Relaxed structures from a DFT study of C at the (10-13)[1-210] symmetric tilt grain boundary in hcp Ru

They can include metastable forms and reference structures, such as a clean host or a free molecule. Learned potentials proposed many of the starting structures, and made any amorphous part.

A periodic cell (CRu132), relaxed in r2SCAN with the first 18 atoms held:
133
Lattice="8.1123 0 0 4.0562 8.2173 0 0 0 26.9493" pbc="T T T"
Ru 2.028 3.546 0
Ru 4.732 3.546 0
Ru 7.436 3.546 0
Ru 4.732 7.315 0
Ru 7.436 7.315 0
Ru 10.14 7.315 0
Ru 2.028 1.068 1.256
Ru 4.732 1.068 1.256
Ru 7.436 1.068 1.256
Ru 3.38 5.482 1.331
Ru 6.084 5.482 1.331
Ru 8.788 5.482 1.331
Ru 3.38 5.482 25.618
Ru 6.084 5.482 25.618
Ru 8.788 5.482 25.618
Ru 2.028 1.068 25.694
Ru 4.732 1.068 25.694
Ru 7.436 1.068 25.694
Ru 3.378 3.079 2.321
Ru 6.082 3.079 2.321
Ru 8.786 3.079 2.32
Ru 4.732 7.537 2.614
Ru 7.436 7.537 2.615
Ru 10.14 7.537 2.615
Ru 4.731 5.098 3.568
Ru 7.435 5.097 3.569
Ru 10.139 5.097 3.569
Ru 2.029 1.341 3.834
Ru 4.732 1.342 3.834
Ru 7.436 1.341 3.834
Ru 6.083 7.102 4.81
Ru 8.787 7.102 4.81
Ru 11.491 7.102 4.81
Ru 3.381 3.335 4.994
Ru 6.084 3.335 4.994
Ru 8.789 3.336 4.992
Ru 0.675 0.891 6.023
Ru 3.379 0.889 6.025
Ru 6.083 0.889 6.025
Ru 4.732 5.327 6.218
Ru 7.436 5.326 6.218
Ru 10.141 5.326 6.218
Ru 2.029 2.889 7.237
Ru 4.732 2.889 7.235
Ru 7.435 2.889 7.237
Ru 6.084 7.324 7.428
Ru 8.789 7.324 7.426
Ru 11.495 7.324 7.428
Ru 3.381 4.88 8.461
Ru 6.082 4.88 8.461
Ru 8.788 4.88 8.456
Ru 0.677 1.115 8.643
Ru 3.38 1.113 8.644
Ru 6.086 1.113 8.644
Ru 4.732 6.883 9.623
Ru 7.432 6.874 9.615
Ru 10.144 6.874 9.615
Ru 2.029 3.119 9.886
Ru 4.732 3.121 9.881
Ru 7.436 3.119 9.886
Ru 2.018 0.696 10.841
Ru 4.732 0.7 10.839
Ru 7.446 0.696 10.841
Ru 3.395 5.131 11.127
Ru 6.072 5.13 11.127
Ru 8.79 5.113 11.081
Ru 3.378 2.723 12.136
Ru 6.085 2.723 12.136
Ru 8.788 2.713 12.133
Ru 4.733 7.145 12.211
Ru 7.424 7.138 12.175
Ru 10.154 7.139 12.175
Ru 2.029 0.873 13.475
Ru 4.733 0.922 13.475
Ru 7.439 0.873 13.475
Ru 4.729 4.668 13.474
Ru 7.418 4.657 13.475
Ru 10.154 4.656 13.475
C 8.788 6.235 13.475
Ru 4.732 7.146 14.738
Ru 3.378 2.722 14.814
Ru 6.086 2.722 14.814
Ru 8.788 2.712 14.817
Ru 7.423 7.139 14.775
Ru 10.153 7.14 14.774
Ru 3.395 5.131 15.823
Ru 6.071 5.13 15.823
Ru 8.79 5.113 15.868
Ru 2.018 0.696 16.109
Ru 4.732 0.7 16.112
Ru 7.446 0.696 16.109
Ru 2.029 3.119 17.064
Ru 4.732 3.121 17.068
Ru 7.436 3.119 17.063
Ru 4.732 6.882 17.326
Ru 7.431 6.873 17.335
Ru 10.144 6.873 17.335
Ru 0.676 1.115 18.308
Ru 3.379 1.113 18.306
Ru 6.086 1.113 18.306
Ru 3.381 4.879 18.489
Ru 6.081 4.878 18.489
Ru 8.788 4.879 18.494
Ru 6.083 7.324 19.52
Ru 8.789 7.325 19.523
Ru 11.495 7.325 19.52
Ru 2.03 2.888 19.713
Ru 4.732 2.888 19.715
Ru 7.436 2.889 19.713
Ru 4.732 5.328 20.731
Ru 7.436 5.327 20.732
Ru 10.14 5.327 20.732
Ru 0.675 0.891 20.928
Ru 3.379 0.888 20.926
Ru 6.083 0.888 20.926
Ru 3.381 3.336 21.955
Ru 6.084 3.335 21.955
Ru 8.789 3.337 21.957
Ru 6.083 7.102 22.14
Ru 8.788 7.102 22.14
Ru 11.492 7.101 22.14
Ru 2.028 1.342 23.116
Ru 4.732 1.343 23.116
Ru 7.436 1.342 23.116
Ru 4.731 5.098 23.382
Ru 7.436 5.097 23.381
Ru 10.139 5.097 23.381
Ru 4.732 7.537 24.336
Ru 7.436 7.537 24.335
Ru 10.14 7.537 24.335
Ru 3.378 3.079 24.629
Ru 6.082 3.079 24.629
Ru 8.786 3.08 24.63

A periodic cell (CRu132), relaxed in r2SCAN with the first 18 atoms held:
133
Lattice="8.1123 0 0 4.0562 8.2173 0 0 0 26.9493" pbc="T T T"
Ru 2.028 3.546 0
Ru 4.732 3.546 0
Ru 7.436 3.546 0
Ru 4.732 7.315 0
Ru 7.436 7.315 0
Ru 10.14 7.315 0
Ru 2.028 1.068 1.256
Ru 4.732 1.068 1.256
Ru 7.436 1.068 1.256
Ru 3.38 5.482 1.331
Ru 6.084 5.482 1.331
Ru 8.788 5.482 1.331
Ru 3.38 5.482 25.618
Ru 6.084 5.482 25.618
Ru 8.788 5.482 25.618
Ru 2.028 1.068 25.694
Ru 4.732 1.068 25.694
Ru 7.436 1.068 25.694
Ru 3.378 3.079 2.319
Ru 6.082 3.079 2.319
Ru 8.786 3.079 2.318
Ru 4.732 7.537 2.612
Ru 7.436 7.537 2.613
Ru 10.141 7.537 2.613
Ru 4.731 5.099 3.564
Ru 7.435 5.096 3.568
Ru 10.14 5.097 3.568
Ru 2.028 1.341 3.832
Ru 4.732 1.342 3.832
Ru 7.436 1.341 3.832
Ru 6.082 7.1 4.808
Ru 8.787 7.1 4.807
Ru 11.492 7.1 4.808
Ru 3.381 3.333 4.993
Ru 6.084 3.333 4.993
Ru 8.788 3.336 4.988
Ru 0.675 0.893 6.016
Ru 3.377 0.888 6.021
Ru 6.085 0.888 6.02
Ru 4.732 5.324 6.217
Ru 7.436 5.327 6.214
Ru 10.14 5.327 6.214
Ru 2.027 2.886 7.233
Ru 4.732 2.889 7.225
Ru 7.437 2.886 7.234
Ru 6.083 7.322 7.426
Ru 8.789 7.33 7.413
Ru 11.495 7.322 7.426
Ru 8.788 4.884 8.45
Ru 3.381 4.878 8.459
Ru 6.081 4.878 8.458
Ru 0.677 1.111 8.638
Ru 3.38 1.113 8.635
Ru 6.087 1.113 8.635
Ru 4.732 6.883 9.615
Ru 7.432 6.866 9.61
Ru 10.144 6.866 9.611
Ru 2.029 3.129 9.875
Ru 4.733 3.113 9.872
Ru 7.437 3.13 9.875
Ru 2.017 0.699 10.835
Ru 4.733 0.696 10.819
Ru 7.447 0.699 10.835
Ru 3.388 5.116 11.134
Ru 6.08 5.115 11.133
Ru 8.79 5.112 11.111
Ru 3.371 2.722 12.142
Ru 6.092 2.722 12.141
Ru 8.788 2.733 12.134
Ru 7.358 7.117 12.134
Ru 10.222 7.118 12.134
Ru 4.734 7.151 12.212
Ru 1.994 0.886 13.475
Ru 7.473 0.886 13.475
Ru 4.732 0.971 13.475
Ru 7.424 4.649 13.475
Ru 10.147 4.649 13.475
Ru 4.729 4.672 13.474
C 8.789 7.159 13.475
Ru 4.732 7.152 14.737
Ru 3.371 2.721 14.809
Ru 6.093 2.721 14.809
Ru 8.788 2.733 14.816
Ru 7.357 7.118 14.816
Ru 10.221 7.118 14.816
Ru 3.388 5.115 15.815
Ru 6.08 5.115 15.815
Ru 8.79 5.111 15.838
Ru 2.017 0.698 16.114
Ru 4.732 0.696 16.132
Ru 7.447 0.699 16.115
Ru 2.028 3.128 17.075
Ru 4.732 3.113 17.077
Ru 7.436 3.129 17.075
Ru 4.732 6.882 17.335
Ru 7.432 6.865 17.339
Ru 10.144 6.865 17.339
Ru 0.676 1.111 18.312
Ru 3.378 1.113 18.315
Ru 6.086 1.113 18.315
Ru 3.381 4.878 18.491
Ru 6.081 4.877 18.491
Ru 8.788 4.884 18.5
Ru 6.083 7.322 19.522
Ru 8.789 7.331 19.535
Ru 11.495 7.323 19.522
Ru 2.028 2.886 19.717
Ru 4.732 2.889 19.725
Ru 7.437 2.886 19.716
Ru 4.732 5.324 20.733
Ru 7.436 5.328 20.735
Ru 10.14 5.328 20.736
Ru 0.675 0.892 20.935
Ru 3.377 0.887 20.93
Ru 6.084 0.888 20.93
Ru 3.381 3.334 21.956
Ru 6.084 3.334 21.956
Ru 8.789 3.337 21.96
Ru 6.082 7.099 22.141
Ru 8.788 7.1 22.143
Ru 11.493 7.099 22.141
Ru 2.028 1.341 23.118
Ru 4.732 1.342 23.118
Ru 7.436 1.341 23.118
Ru 4.732 5.099 23.386
Ru 7.435 5.096 23.382
Ru 10.14 5.097 23.382
Ru 4.732 7.537 24.337
Ru 7.436 7.537 24.337
Ru 10.14 7.537 24.337
Ru 3.378 3.08 24.631
Ru 6.082 3.08 24.631
Ru 8.786 3.08 24.632

A periodic cell (CRu132), relaxed in r2SCAN with the first 18 atoms held:
133
Lattice="8.1123 0 0 4.0562 8.2173 0 0 0 26.9493" pbc="T T T"
Ru 2.028 3.546 0
Ru 4.732 3.546 0
Ru 7.436 3.546 0
Ru 4.732 7.315 0
Ru 7.436 7.315 0
Ru 10.14 7.315 0
Ru 2.028 1.068 1.256
Ru 4.732 1.068 1.256
Ru 7.436 1.068 1.256
Ru 3.38 5.482 1.331
Ru 6.084 5.482 1.331
Ru 8.788 5.482 1.331
Ru 3.38 5.482 25.618
Ru 6.084 5.482 25.618
Ru 8.788 5.482 25.618
Ru 2.028 1.068 25.694
Ru 4.732 1.068 25.694
Ru 7.436 1.068 25.694
Ru 3.378 3.08 2.317
Ru 6.082 3.08 2.316
Ru 8.786 3.081 2.315
Ru 4.732 7.535 2.613
Ru 7.436 7.536 2.613
Ru 10.14 7.536 2.613
Ru 4.731 5.095 3.567
Ru 7.436 5.096 3.565
Ru 10.139 5.096 3.565
Ru 2.028 1.34 3.832
Ru 4.732 1.34 3.831
Ru 7.438 1.34 3.831
Ru 6.083 7.1 4.807
Ru 8.787 7.099 4.806
Ru 11.491 7.1 4.807
Ru 3.379 3.336 4.986
Ru 6.086 3.336 4.986
Ru 8.789 3.334 4.992
Ru 0.675 0.883 6.018
Ru 3.38 0.886 6.016
Ru 6.083 0.886 6.015
Ru 4.732 5.326 6.218
Ru 7.438 5.321 6.215
Ru 10.14 5.321 6.215
Ru 2.03 2.883 7.234
Ru 4.732 2.89 7.231
Ru 7.435 2.884 7.233
Ru 6.085 7.319 7.421
Ru 8.789 7.317 7.426
Ru 11.494 7.319 7.421
Ru 3.377 4.876 8.46
Ru 6.087 4.876 8.459
Ru 8.788 4.868 8.458
Ru 0.677 1.113 8.622
Ru 3.394 1.122 8.616
Ru 6.073 1.123 8.616
Ru 4.732 6.857 9.602
Ru 7.43 6.884 9.624
Ru 10.146 6.885 9.623
Ru 2.029 3.119 9.877
Ru 4.733 3.122 9.886
Ru 7.436 3.118 9.877
Ru 2.098 0.655 10.799
Ru 4.732 0.679 10.841
Ru 7.367 0.654 10.8
Ru 3.387 5.14 11.134
Ru 6.081 5.14 11.133
Ru 8.79 5.156 11.107
Ru 3.4 2.759 12.144
Ru 6.062 2.759 12.144
C 0.677 0.828 12.24
Ru 8.788 2.854 12.183
Ru 4.734 7.045 12.24
Ru 7.478 7.126 12.221
Ru 10.101 7.127 12.221
Ru 4.733 0.894 13.46
Ru 4.729 4.671 13.493
Ru 7.436 4.677 13.482
Ru 10.135 4.677 13.482
Ru 2.129 0.884 13.572
Ru 7.338 0.885 13.573
Ru 7.429 7.145 14.745
Ru 10.149 7.144 14.745
Ru 3.393 2.751 14.823
Ru 6.071 2.752 14.823
Ru 4.733 7.141 14.776
Ru 8.789 2.758 14.858
Ru 3.381 5.148 15.829
Ru 6.087 5.147 15.828
Ru 8.79 5.133 15.834
Ru 2.029 0.68 16.123
Ru 4.732 0.686 16.114
Ru 7.435 0.68 16.123
Ru 2.03 3.124 17.075
Ru 4.732 3.118 17.067
Ru 7.434 3.125 17.074
Ru 4.732 6.883 17.339
Ru 7.441 6.879 17.33
Ru 10.135 6.878 17.33
Ru 0.676 1.122 18.327
Ru 3.383 1.119 18.311
Ru 6.082 1.118 18.311
Ru 3.381 4.882 18.494
Ru 6.081 4.882 18.494
Ru 8.788 4.884 18.505
Ru 6.085 7.328 19.524
Ru 8.789 7.325 19.522
Ru 11.493 7.328 19.524
Ru 2.03 2.889 19.72
Ru 4.732 2.894 19.726
Ru 7.435 2.89 19.72
Ru 4.732 5.33 20.734
Ru 7.436 5.328 20.732
Ru 10.14 5.328 20.733
Ru 0.675 0.891 20.934
Ru 3.38 0.892 20.93
Ru 6.082 0.892 20.93
Ru 3.381 3.338 21.961
Ru 6.085 3.338 21.961
Ru 8.789 3.338 21.96
Ru 6.084 7.102 22.141
Ru 8.788 7.104 22.145
Ru 11.491 7.103 22.141
Ru 2.029 1.343 23.119
Ru 4.732 1.344 23.119
Ru 7.436 1.343 23.119
Ru 4.732 5.099 23.382
Ru 7.436 5.098 23.381
Ru 10.14 5.098 23.381
Ru 4.732 7.538 24.335
Ru 7.436 7.537 24.336
Ru 10.14 7.537 24.336
Ru 3.378 3.08 24.632
Ru 6.082 3.08 24.632
Ru 8.786 3.08 24.632

A periodic cell (CRu132), relaxed in r2SCAN with the first 18 atoms held:
133
Lattice="8.1123 0 0 4.0562 8.2173 0 0 0 26.9493" pbc="T T T"
Ru 2.028 3.546 0
Ru 4.732 3.546 0
Ru 7.436 3.546 0
Ru 4.732 7.315 0
Ru 7.436 7.315 0
Ru 10.14 7.315 0
Ru 2.028 1.068 1.256
Ru 4.732 1.068 1.256
Ru 7.436 1.068 1.256
Ru 3.38 5.482 1.331
Ru 6.084 5.482 1.331
Ru 8.788 5.482 1.331
Ru 3.38 5.482 25.618
Ru 6.084 5.482 25.618
Ru 8.788 5.482 25.618
Ru 2.028 1.068 25.694
Ru 4.732 1.068 25.694
Ru 7.436 1.068 25.694
Ru 3.378 3.081 2.318
Ru 6.082 3.08 2.317
Ru 8.787 3.08 2.317
Ru 4.732 7.539 2.612
Ru 7.437 7.539 2.612
Ru 10.14 7.539 2.612
Ru 4.732 5.1 3.567
Ru 7.436 5.1 3.567
Ru 10.14 5.1 3.567
Ru 2.029 1.343 3.833
Ru 4.733 1.344 3.831
Ru 7.436 1.344 3.831
Ru 6.083 7.104 4.806
Ru 8.788 7.105 4.808
Ru 11.491 7.105 4.807
Ru 3.381 3.339 4.989
Ru 6.085 3.338 4.987
Ru 8.789 3.338 4.988
Ru 0.673 0.895 6.021
Ru 3.382 0.895 6.022
Ru 6.084 0.89 6.021
Ru 4.735 5.331 6.211
Ru 7.435 5.331 6.212
Ru 10.141 5.328 6.217
Ru 2.029 2.895 7.224
Ru 4.737 2.894 7.232
Ru 7.433 2.894 7.231
Ru 6.086 7.331 7.417
Ru 8.789 7.325 7.427
Ru 11.494 7.325 7.427
Ru 3.388 4.886 8.445
Ru 6.084 4.894 8.448
Ru 8.78 4.887 8.445
Ru 0.679 1.13 8.645
Ru 3.381 1.13 8.646
Ru 6.086 1.114 8.646
Ru 4.745 6.908 9.603
Ru 7.424 6.909 9.602
Ru 10.141 6.888 9.612
Ru 2.029 3.077 9.85
Ru 4.761 3.12 9.868
Ru 7.411 3.12 9.868
Ru 2.029 0.65 10.852
Ru 4.728 0.694 10.857
Ru 7.443 0.694 10.857
Ru 3.46 5.197 11.108
Ru 8.714 5.198 11.108
Ru 6.088 5.139 11.161
C 2.029 3.971 11.758
Ru 6.084 2.727 12.137
Ru 3.47 2.664 12.162
Ru 8.699 2.665 12.162
Ru 4.733 7.139 12.215
Ru 7.438 7.14 12.215
Ru 10.142 7.178 12.211
Ru 4.743 0.838 13.506
Ru 7.431 0.839 13.508
Ru 2.03 0.866 13.508
Ru 4.771 4.671 13.527
Ru 7.394 4.671 13.527
Ru 10.138 4.726 13.621
Ru 3.39 2.716 14.84
Ru 6.085 2.712 14.835
Ru 8.779 2.716 14.841
Ru 4.74 7.139 14.75
Ru 7.429 7.14 14.751
Ru 10.141 7.121 14.755
Ru 3.394 5.117 15.841
Ru 6.086 5.112 15.825
Ru 8.778 5.118 15.842
Ru 2.028 0.668 16.114
Ru 4.732 0.665 16.118
Ru 7.437 0.665 16.119
Ru 2.029 3.105 17.07
Ru 4.734 3.104 17.071
Ru 7.436 3.103 17.071
Ru 4.734 6.865 17.334
Ru 7.435 6.865 17.334
Ru 10.14 6.862 17.342
Ru 0.678 1.107 18.317
Ru 3.38 1.107 18.317
Ru 6.085 1.102 18.315
Ru 3.381 4.868 18.498
Ru 6.084 4.869 18.5
Ru 8.786 4.868 18.499
Ru 6.085 7.315 19.523
Ru 8.788 7.316 19.524
Ru 11.494 7.316 19.524
Ru 2.028 2.879 19.72
Ru 4.732 2.88 19.72
Ru 7.436 2.88 19.72
Ru 4.732 5.32 20.737
Ru 7.436 5.32 20.737
Ru 10.14 5.322 20.739
Ru 0.675 0.883 20.93
Ru 3.379 0.883 20.93
Ru 6.083 0.884 20.935
Ru 3.381 3.331 21.961
Ru 6.085 3.33 21.96
Ru 8.789 3.331 21.962
Ru 6.083 7.095 22.142
Ru 8.788 7.095 22.141
Ru 11.492 7.095 22.141
Ru 2.028 1.336 23.116
Ru 4.732 1.336 23.117
Ru 7.437 1.336 23.117
Ru 4.732 5.092 23.382
Ru 7.435 5.092 23.383
Ru 10.14 5.092 23.383
Ru 4.732 7.534 24.337
Ru 7.437 7.535 24.337
Ru 10.14 7.534 24.336
Ru 3.378 3.077 24.633
Ru 6.082 3.079 24.635
Ru 8.787 3.078 24.634

A periodic cell (CRu132), relaxed in r2SCAN with the first 18 atoms held:
133
Lattice="8.1123 0 0 4.0562 8.2173 0 0 0 26.9493" pbc="T T T"
Ru 2.028 3.546 0
Ru 4.732 3.546 0
Ru 7.436 3.546 0
Ru 4.732 7.315 0
Ru 7.436 7.315 0
Ru 10.14 7.315 0
Ru 2.028 1.068 1.256
Ru 4.732 1.068 1.256
Ru 7.436 1.068 1.256
Ru 3.38 5.482 1.331
Ru 6.084 5.482 1.331
Ru 8.788 5.482 1.331
Ru 3.38 5.482 25.618
Ru 6.084 5.482 25.618
Ru 8.788 5.482 25.618
Ru 2.028 1.068 25.694
Ru 4.732 1.068 25.694
Ru 7.436 1.068 25.694
Ru 3.378 3.079 2.318
Ru 6.082 3.079 2.318
Ru 8.787 3.079 2.318
Ru 4.732 7.536 2.613
Ru 7.437 7.536 2.613
Ru 10.14 7.536 2.614
Ru 4.731 5.096 3.568
Ru 7.435 5.096 3.568
Ru 10.14 5.095 3.569
Ru 2.028 1.34 3.832
Ru 4.733 1.34 3.833
Ru 7.436 1.34 3.832
Ru 6.083 7.101 4.806
Ru 8.787 7.1 4.808
Ru 11.491 7.1 4.808
Ru 3.381 3.335 4.989
Ru 6.085 3.337 4.988
Ru 8.789 3.335 4.989
Ru 0.675 0.891 6.018
Ru 3.38 0.891 6.019
Ru 6.084 0.892 6.019
Ru 4.732 5.327 6.214
Ru 7.437 5.326 6.214
Ru 10.141 5.327 6.212
Ru 2.028 2.887 7.232
Ru 4.732 2.889 7.231
Ru 7.437 2.889 7.231
Ru 6.086 7.325 7.419
Ru 8.793 7.325 7.424
Ru 11.491 7.324 7.423
Ru 3.378 4.879 8.456
Ru 6.084 4.879 8.454
Ru 8.79 4.879 8.455
Ru 0.674 1.113 8.635
Ru 3.385 1.113 8.635
Ru 6.086 1.116 8.634
Ru 4.73 6.873 9.598
Ru 7.439 6.874 9.599
Ru 10.141 6.875 9.62
Ru 2.029 3.123 9.879
Ru 4.733 3.118 9.88
Ru 7.438 3.119 9.88
Ru 2.028 0.685 10.818
Ru 4.737 0.68 10.833
Ru 7.432 0.68 10.833
Ru 3.38 5.136 11.132
Ru 6.086 5.132 11.121
Ru 8.793 5.136 11.132
Ru 3.384 2.736 12.128
Ru 6.084 2.737 12.117
Ru 8.784 2.736 12.129
Ru 10.142 7.145 12.205
Ru 4.744 7.152 12.164
Ru 7.427 7.151 12.164
Ru 2.029 0.914 13.407
Ru 4.724 4.661 13.438
Ru 7.44 4.661 13.438
Ru 4.72 0.89 13.461
Ru 7.452 0.889 13.461
Ru 10.139 4.669 13.451
Ru 4.619 7.107 14.618
Ru 7.554 7.106 14.618
Ru 3.369 2.712 14.797
Ru 6.086 2.693 14.767
Ru 8.801 2.712 14.797
Ru 10.142 7.148 14.758
Ru 6.087 5.014 15.809
Ru 3.355 5.102 15.792
Ru 8.819 5.102 15.793
C 6.086 7.021 15.903
Ru 4.754 0.7 16.1
Ru 7.416 0.701 16.1
Ru 2.03 0.797 16.051
Ru 2.029 3.142 17.09
Ru 4.742 3.121 17.055
Ru 7.429 3.122 17.055
Ru 10.141 6.868 17.327
Ru 4.674 6.852 17.366
Ru 7.495 6.853 17.366
Ru 0.678 1.115 18.31
Ru 3.382 1.115 18.31
Ru 6.085 1.117 18.31
Ru 3.383 4.885 18.486
Ru 6.085 4.859 18.515
Ru 8.785 4.884 18.486
Ru 6.085 7.32 19.541
Ru 8.802 7.332 19.544
Ru 11.482 7.332 19.543
Ru 2.03 2.878 19.718
Ru 4.73 2.886 19.713
Ru 7.441 2.886 19.713
Ru 4.732 5.322 20.738
Ru 7.437 5.323 20.738
Ru 10.141 5.323 20.74
Ru 0.675 0.883 20.927
Ru 3.381 0.883 20.926
Ru 6.084 0.89 20.929
Ru 3.381 3.329 21.956
Ru 6.085 3.335 21.955
Ru 8.791 3.33 21.956
Ru 6.084 7.094 22.145
Ru 8.789 7.097 22.146
Ru 11.492 7.097 22.146
Ru 2.028 1.342 23.116
Ru 4.731 1.341 23.118
Ru 7.438 1.342 23.118
Ru 4.732 5.096 23.385
Ru 7.437 5.096 23.385
Ru 10.14 5.094 23.386
Ru 4.733 7.536 24.338
Ru 7.436 7.536 24.338
Ru 10.141 7.536 24.339
Ru 3.378 3.08 24.635
Ru 6.082 3.079 24.633
Ru 8.787 3.08 24.634

A periodic cell (CRu132), relaxed in r2SCAN with the first 18 atoms held:
133
Lattice="8.1123 0 0 4.0562 8.2173 0 0 0 26.9493" pbc="T T T"
Ru 2.028 3.546 0
Ru 4.732 3.546 0
Ru 7.436 3.546 0
Ru 4.732 7.315 0
Ru 7.436 7.315 0
Ru 10.14 7.315 0
Ru 2.028 1.068 1.256
Ru 4.732 1.068 1.256
Ru 7.436 1.068 1.256
Ru 3.38 5.482 1.331
Ru 6.084 5.482 1.331
Ru 8.788 5.482 1.331
Ru 3.38 5.482 25.618
Ru 6.084 5.482 25.618
Ru 8.788 5.482 25.618
Ru 2.028 1.068 25.694
Ru 4.732 1.068 25.694
Ru 7.436 1.068 25.694
Ru 3.378 3.079 2.315
Ru 6.082 3.079 2.316
Ru 8.786 3.08 2.317
Ru 4.732 7.537 2.611
Ru 7.437 7.536 2.612
Ru 10.141 7.537 2.611
Ru 4.732 5.098 3.564
Ru 7.435 5.099 3.564
Ru 10.139 5.098 3.564
Ru 2.028 1.342 3.829
Ru 4.733 1.342 3.829
Ru 7.436 1.341 3.831
Ru 6.083 7.102 4.803
Ru 8.787 7.102 4.803
Ru 11.491 7.103 4.804
Ru 3.381 3.336 4.985
Ru 6.086 3.336 4.987
Ru 8.788 3.336 4.987
Ru 0.675 0.89 6.016
Ru 3.379 0.889 6.014
Ru 6.083 0.89 6.016
Ru 4.733 5.33 6.207
Ru 7.437 5.326 6.215
Ru 10.141 5.33 6.206
Ru 2.03 2.888 7.222
Ru 4.731 2.888 7.222
Ru 7.436 2.887 7.224
Ru 6.086 7.323 7.421
Ru 8.789 7.323 7.42
Ru 11.494 7.326 7.427
Ru 3.38 4.89 8.443
Ru 6.082 4.879 8.446
Ru 8.791 4.879 8.447
Ru 0.679 1.116 8.629
Ru 3.382 1.109 8.636
Ru 6.085 1.116 8.629
Ru 4.737 6.878 9.617
Ru 7.437 6.868 9.612
Ru 10.136 6.878 9.617
Ru 2.046 3.132 9.841
Ru 4.716 3.133 9.842
Ru 7.437 3.113 9.86
Ru 2.024 0.699 10.842
Ru 4.737 0.7 10.842
Ru 7.437 0.665 10.813
Ru 3.382 5.133 11.129
Ru 6.082 5.138 11.1
Ru 8.795 5.138 11.101
Ru 3.379 2.734 12.137
Ru 6.008 2.717 12.074
Ru 8.864 2.716 12.073
Ru 7.438 7.14 12.19
Ru 4.737 7.152 12.191
Ru 10.139 7.152 12.192
Ru 7.439 0.737 13.474
Ru 2.071 0.832 13.475
Ru 4.694 0.834 13.475
C 7.437 2.732 13.475
Ru 4.698 4.699 13.474
Ru 10.167 4.698 13.474
Ru 7.432 4.817 13.475
Ru 3.38 2.733 14.815
Ru 7.437 7.141 14.76
Ru 4.736 7.153 14.759
Ru 10.138 7.153 14.758
Ru 6.009 2.716 14.877
Ru 8.864 2.715 14.877
Ru 3.382 5.132 15.82
Ru 6.081 5.137 15.848
Ru 8.795 5.137 15.848
Ru 2.024 0.698 16.108
Ru 4.737 0.699 16.109
Ru 7.437 0.664 16.137
Ru 2.046 3.132 17.108
Ru 4.716 3.132 17.107
Ru 7.437 3.112 17.089
Ru 4.737 6.877 17.332
Ru 7.437 6.867 17.337
Ru 10.136 6.877 17.332
Ru 0.678 1.117 18.321
Ru 3.381 1.109 18.314
Ru 6.084 1.116 18.321
Ru 3.38 4.889 18.507
Ru 6.082 4.878 18.504
Ru 8.79 4.878 18.503
Ru 6.086 7.322 19.528
Ru 8.789 7.323 19.528
Ru 11.493 7.326 19.522
Ru 2.03 2.887 19.728
Ru 4.732 2.888 19.728
Ru 7.436 2.886 19.727
Ru 4.733 5.33 20.743
Ru 7.437 5.327 20.734
Ru 10.14 5.33 20.742
Ru 0.676 0.889 20.934
Ru 3.379 0.888 20.936
Ru 6.083 0.889 20.934
Ru 3.381 3.337 21.964
Ru 6.086 3.336 21.963
Ru 8.788 3.336 21.962
Ru 6.084 7.101 22.146
Ru 8.788 7.101 22.146
Ru 11.492 7.102 22.146
Ru 2.028 1.342 23.12
Ru 4.733 1.343 23.121
Ru 7.436 1.342 23.119
Ru 4.731 5.098 23.386
Ru 7.436 5.098 23.386
Ru 10.14 5.098 23.385
Ru 4.732 7.538 24.339
Ru 7.436 7.536 24.337
Ru 10.141 7.538 24.339
Ru 3.378 3.079 24.634
Ru 6.083 3.079 24.634
Ru 8.786 3.08 24.633
